Relaxed structures from a DFT study of Sc in place of Al paired with Sc in place of Al at the 180° domain wall on (10-10) in wurtzite AlN

They can include metastable forms and reference structures, such as a clean host or a free molecule. Learned potentials proposed many of the starting structures, and made any amorphous part.

The defect with the wall at one place (Al106N108Sc2), relaxed in r2SCAN+rVV10:
216
Lattice="9.9454 0 0 0 9.3111 0 -0.0006 1.5534 24.2525" pbc="T T T"
N 2.724 2.24 0.943
Al 4.643 2.24 0.948
N 7.695 2.24 0.944
Al 9.614 2.239 0.949
N 2.724 5.344 0.942
Al 4.643 5.345 0.947
N 7.695 5.344 0.943
Al 9.614 5.345 0.947
N 2.724 8.449 0.941
Al 4.643 8.449 0.947
N 7.695 8.449 0.942
Al 9.614 8.45 0.945
N 0.255 0.688 1.809
Al 2.142 0.689 1.801
N 5.227 0.689 1.812
Al 7.113 0.689 1.802
N 0.255 3.793 1.806
Al 2.142 3.792 1.8
N 5.227 3.793 1.811
Al 7.113 3.792 1.801
N 0.256 6.897 1.803
Al 2.142 6.897 1.798
N 5.227 6.897 1.81
Al 7.112 6.897 1.799
N 2.734 0.688 3.597
Al 4.628 0.688 3.603
N 7.706 0.688 3.598
Al 9.601 0.687 3.598
N 2.735 3.791 3.596
Al 4.628 3.792 3.603
N 7.706 3.792 3.597
Al 9.601 3.792 3.595
N 2.736 6.896 3.592
Al 4.628 6.896 3.601
N 7.706 6.896 3.594
Al 9.6 6.896 3.589
N 0.249 2.24 4.478
Al 2.147 2.24 4.486
N 5.221 2.24 4.491
Al 7.119 2.24 4.487
N 0.249 5.347 4.47
Al 2.147 5.345 4.481
N 5.221 5.344 4.488
Al 7.117 5.344 4.483
N 0.249 8.442 4.475
Al 2.147 8.445 4.484
N 5.221 8.447 4.489
Al 7.117 8.446 4.486
N 2.734 2.24 6.279
Al 4.631 2.24 6.281
N 7.709 2.24 6.278
Al 9.607 2.239 6.265
N 2.738 5.346 6.271
Al 4.632 5.345 6.278
N 7.705 5.346 6.274
Al 9.601 5.351 6.252
N 2.737 8.443 6.274
Al 4.632 8.445 6.279
N 7.706 8.443 6.277
Al 9.603 8.435 6.259
N 0.249 0.671 7.129
N 0.249 3.809 7.128
Al 2.145 0.682 7.162
N 5.224 0.686 7.171
Al 7.12 0.686 7.166
Al 2.146 3.798 7.161
N 5.223 3.793 7.171
Al 7.118 3.793 7.165
N 0.249 6.888 7.157
Al 2.148 6.893 7.168
N 5.22 6.895 7.176
Al 7.116 6.893 7.171
Al 9.611 0.671 8.911
Al 9.607 3.808 8.906
Al 9.605 6.881 8.945
N 2.745 0.672 8.952
Al 4.634 0.678 8.961
N 7.707 0.689 8.962
N 2.746 3.81 8.95
Al 4.634 3.802 8.961
N 7.704 3.792 8.96
N 2.735 6.891 8.96
Al 4.633 6.894 8.969
N 7.708 6.891 8.962
N 0.306 2.245 9.666
Al 2.175 2.242 9.81
Al 7.083 2.24 9.84
N 0.246 8.43 9.822
Al 2.145 8.442 9.849
N 5.191 2.24 9.856
N 0.24 5.335 9.863
Al 2.142 5.344 9.858
N 5.225 5.345 9.867
Al 7.118 5.343 9.858
N 5.227 8.446 9.864
Al 7.118 8.445 9.851
N 2.709 2.256 11.644
Sc 9.654 2.283 11.611
N 2.745 5.363 11.649
N 2.762 8.434 11.637
N 7.708 8.446 11.65
Al 9.598 8.407 11.614
Al 4.623 2.245 11.667
N 7.59 2.25 11.651
N 7.707 5.343 11.658
Al 4.623 5.358 11.662
Al 9.6 5.376 11.676
Al 4.638 8.44 11.664
N 0.319 9.891 12.438
N 5.162 3.805 12.548
Al 7.08 3.809 12.536
N 0.235 6.908 12.539
Al 2.155 6.905 12.528
N 5.212 6.897 12.539
Al 7.127 6.896 12.533
Al 2.208 9.979 12.521
Al 7.107 9.993 12.525
Al 2.196 3.827 12.56
N 0.296 3.93 12.624
N 5.193 9.995 12.553
N 2.297 3.797 14.442
Al 5.282 3.807 14.43
N 7.193 3.815 14.41
Al 0.336 6.871 14.429
N 2.259 6.899 14.411
Al 5.305 6.893 14.42
N 7.214 6.887 14.41
Sc 0.222 9.99 14.441
N 2.339 10.005 14.398
Al 5.311 10.001 14.431
N 7.293 10.003 14.415
Al 0.375 3.853 14.474
Al 2.861 2.241 15.296
N 4.751 2.243 15.308
Al 7.778 2.293 15.309
Al 7.811 5.348 15.287
Al 2.843 5.359 15.302
N 4.722 5.358 15.308
N 9.695 5.362 15.328
Al 2.853 8.447 15.285
N 4.746 8.446 15.303
Al 7.778 8.409 15.318
N 9.646 2.4 15.386
N 9.641 8.3 15.401
N 2.245 2.246 17.09
Al 5.319 2.247 17.108
N 7.206 2.249 17.106
Al 0.346 2.277 17.131
N 7.219 5.35 17.089
Al 0.341 5.357 17.117
N 2.239 5.353 17.094
Al 5.324 5.351 17.098
Al 0.348 8.42 17.137
N 2.247 8.449 17.086
Al 5.314 8.45 17.107
N 7.2 8.449 17.11
Al 2.83 3.801 17.985
N 4.727 3.801 17.987
Al 7.806 3.802 17.993
N 9.701 3.814 18.024
Al 2.831 6.899 17.989
N 4.726 6.897 17.991
Al 7.804 6.897 17.995
N 9.699 6.888 18.033
Al 2.826 10.003 17.983
N 4.722 10.004 17.987
Al 7.803 10.005 17.984
N 9.704 10.005 17.983
Al 0.347 3.803 19.801
N 2.245 3.798 19.78
Al 5.316 3.798 19.78
N 7.212 3.799 19.782
Al 0.346 6.895 19.806
N 2.244 6.9 19.783
Al 5.316 6.899 19.783
N 7.212 6.898 19.784
Al 0.343 10.005 19.782
N 2.24 10.003 19.776
Al 5.317 10.004 19.778
N 7.216 10.004 19.777
Al 2.835 2.244 20.663
N 4.729 2.244 20.668
Al 7.807 2.245 20.665
N 9.702 2.244 20.674
Al 2.837 5.348 20.668
N 4.729 5.348 20.672
Al 7.807 5.348 20.671
N 9.701 5.348 20.692
Al 2.836 8.453 20.665
N 4.729 8.453 20.669
Al 7.807 8.452 20.666
N 9.701 8.455 20.676
Al 0.35 2.243 22.468
N 2.236 2.244 22.455
Al 5.322 2.244 22.464
N 7.208 2.244 22.456
Al 0.351 5.347 22.479
N 2.237 5.347 22.459
Al 5.322 5.347 22.468
N 7.207 5.347 22.461
Al 0.349 8.453 22.47
N 2.236 8.452 22.456
Al 5.322 8.452 22.465
N 7.208 8.451 22.457
Al 2.822 3.794 23.32
N 4.74 3.795 23.325
Al 7.793 3.795 23.321
N 9.712 3.793 23.328
Al 2.822 6.9 23.32
N 4.74 6.9 23.325
Al 7.793 6.9 23.321
N 9.712 6.901 23.327
Al 2.822 10.004 23.319
N 4.74 10.004 23.324
Al 7.793 10.004 23.319
N 9.711 10.004 23.325

The defect with the wall at one place (Al106N108Sc2), relaxed in r2SCAN+rVV10:
216
Lattice="9.9454 0 0 0 9.3111 0 -0.0006 1.5534 24.2525" pbc="T T T"
N 2.728 2.24 0.944
Al 4.646 2.241 0.95
N 7.698 2.24 0.942
Al 9.617 2.24 0.948
N 2.728 5.344 0.943
Al 4.646 5.345 0.949
N 7.698 5.345 0.941
Al 9.617 5.345 0.946
N 2.728 8.449 0.942
Al 4.646 8.449 0.948
N 7.698 8.449 0.94
Al 9.617 8.45 0.945
N 0.257 0.689 1.809
Al 2.144 0.689 1.801
N 5.229 0.689 1.813
Al 7.115 0.689 1.801
N 0.257 3.793 1.807
Al 2.143 3.793 1.801
N 5.229 3.793 1.813
Al 7.116 3.793 1.8
N 0.257 6.897 1.803
Al 2.144 6.897 1.798
N 5.229 6.897 1.811
Al 7.115 6.897 1.798
N 2.734 0.688 3.598
Al 4.628 0.688 3.604
N 7.706 0.688 3.597
Al 9.601 0.687 3.598
N 2.734 3.792 3.597
Al 4.628 3.792 3.603
N 7.706 3.792 3.596
Al 9.601 3.792 3.596
N 2.735 6.896 3.593
Al 4.628 6.896 3.601
N 7.705 6.896 3.594
Al 9.599 6.896 3.589
N 0.248 2.24 4.479
Al 2.145 2.24 4.486
N 5.219 2.24 4.491
Al 7.118 2.24 4.487
N 0.247 5.348 4.472
Al 2.146 5.346 4.482
N 5.219 5.345 4.488
Al 7.116 5.345 4.484
N 0.247 8.442 4.476
Al 2.145 8.445 4.484
N 5.219 8.447 4.489
Al 7.116 8.446 4.485
N 2.73 2.239 6.28
Al 4.628 2.24 6.281
N 7.705 2.24 6.278
Al 9.604 2.239 6.266
N 2.734 5.346 6.271
Al 4.629 5.345 6.277
N 7.702 5.346 6.275
Al 9.598 5.351 6.255
N 2.733 8.443 6.275
Al 4.628 8.445 6.279
N 7.702 8.443 6.277
Al 9.599 8.436 6.26
N 0.244 0.671 7.131
N 0.244 3.808 7.131
Al 2.14 0.682 7.164
N 5.219 0.686 7.171
Al 7.114 0.686 7.167
Al 2.141 3.798 7.162
N 5.219 3.794 7.17
Al 7.114 3.793 7.166
N 0.244 6.889 7.161
Al 2.143 6.893 7.169
N 5.216 6.894 7.176
Al 7.112 6.894 7.172
Al 9.601 0.67 8.912
Al 9.599 3.807 8.909
Al 9.598 6.883 8.949
N 2.737 0.672 8.954
Al 4.625 0.678 8.96
N 7.699 0.689 8.961
N 2.739 3.81 8.95
Al 4.626 3.803 8.958
N 7.697 3.791 8.962
N 2.727 6.892 8.961
Al 4.625 6.894 8.966
N 7.702 6.891 8.964
N 0.296 2.243 9.672
Al 2.167 2.243 9.815
Al 7.076 2.24 9.845
N 0.235 8.433 9.832
N 5.181 2.241 9.852
N 0.236 5.335 9.864
Al 2.139 5.344 9.862
N 5.218 5.346 9.868
Al 7.114 5.343 9.864
Al 2.136 8.441 9.856
N 5.219 8.444 9.862
Al 7.113 8.446 9.856
N 2.686 2.26 11.648
Sc 9.649 2.265 11.615
N 2.742 8.425 11.642
Al 9.592 8.412 11.624
N 7.572 2.241 11.655
Al 4.61 2.253 11.656
N 7.696 5.343 11.661
N 2.733 5.36 11.652
Al 4.623 5.356 11.66
Al 9.598 5.372 11.67
Al 4.623 8.433 11.652
N 7.687 8.453 11.655
N 0.332 9.884 12.486
Al 2.188 9.976 12.54
Al 7.039 9.994 12.546
Al 2.16 3.831 12.58
N 5.181 3.805 12.569
Al 7.073 3.804 12.56
N 0.231 6.904 12.567
Al 2.129 6.899 12.556
N 5.218 6.897 12.565
Al 7.108 6.898 12.555
N 5.144 9.996 12.56
N 0.287 3.923 12.65
N 2.738 6.887 14.348
N 7.575 10.002 14.348
N 2.75 3.815 14.37
Al 4.62 3.811 14.377
N 7.695 3.798 14.352
Al 9.591 3.85 14.408
Al 4.619 6.889 14.363
N 7.7 6.904 14.351
Al 9.593 6.876 14.377
N 2.694 10.004 14.376
Al 4.603 10.003 14.379
Sc 9.642 9.988 14.407
N 5.167 2.253 15.248
Al 7.081 2.256 15.226
Al 2.138 5.354 15.24
N 5.214 5.353 15.242
Al 7.127 5.353 15.231
N 5.161 8.441 15.25
Al 7.077 8.439 15.228
Al 2.182 2.279 15.261
N 0.282 2.38 15.318
N 0.221 5.367 15.277
N 0.286 8.312 15.335
Al 2.183 8.418 15.264
N 2.288 2.246 17.141
Al 5.299 2.249 17.128
N 7.222 2.249 17.102
Al 0.335 5.356 17.142
N 2.258 5.352 17.12
Al 5.318 5.35 17.121
N 7.238 5.35 17.108
Al 5.296 8.449 17.129
N 7.218 8.45 17.104
N 2.293 8.452 17.144
Al 0.37 2.272 17.164
Al 0.374 8.425 17.173
Al 2.85 3.807 17.989
N 4.734 3.805 17.994
Al 7.815 3.796 17.974
N 9.701 3.808 18.018
Al 2.852 6.892 17.994
N 4.735 6.893 17.997
Al 7.814 6.904 17.977
N 9.699 6.895 18.028
Al 2.857 10.006 17.997
N 4.739 10.005 17.997
Al 7.813 10.004 17.961
N 9.709 10.006 17.984
Al 0.356 3.803 19.801
N 2.253 3.8 19.785
Al 5.33 3.799 19.786
N 7.224 3.797 19.774
Al 0.356 6.896 19.807
N 2.253 6.898 19.788
Al 5.331 6.899 19.788
N 7.223 6.901 19.776
Al 0.354 10.005 19.788
N 2.25 10.004 19.786
Al 5.336 10.004 19.786
N 7.231 10.004 19.767
Al 2.843 2.246 20.666
N 4.739 2.245 20.669
Al 7.816 2.245 20.658
N 9.711 2.245 20.673
Al 2.845 5.348 20.672
N 4.739 5.348 20.674
Al 7.814 5.348 20.663
N 9.708 5.348 20.687
Al 2.843 8.452 20.667
N 4.739 8.453 20.67
Al 7.816 8.453 20.659
N 9.711 8.455 20.675
Al 0.356 2.244 22.469
N 2.243 2.245 22.458
Al 5.329 2.244 22.466
N 7.215 2.244 22.452
Al 0.356 5.347 22.477
N 2.243 5.347 22.462
Al 5.33 5.347 22.47
N 7.215 5.347 22.456
Al 0.357 8.453 22.47
N 2.243 8.451 22.459
Al 5.329 8.452 22.467
N 7.215 8.452 22.453
Al 2.827 3.795 23.322
N 4.746 3.795 23.327
Al 7.798 3.795 23.318
N 9.717 3.794 23.328
Al 2.827 6.9 23.322
N 4.746 6.9 23.326
Al 7.798 6.9 23.317
N 9.717 6.901 23.326
Al 2.827 10.004 23.32
N 4.746 10.004 23.325
Al 7.798 10.004 23.316
N 9.717 10.004 23.325
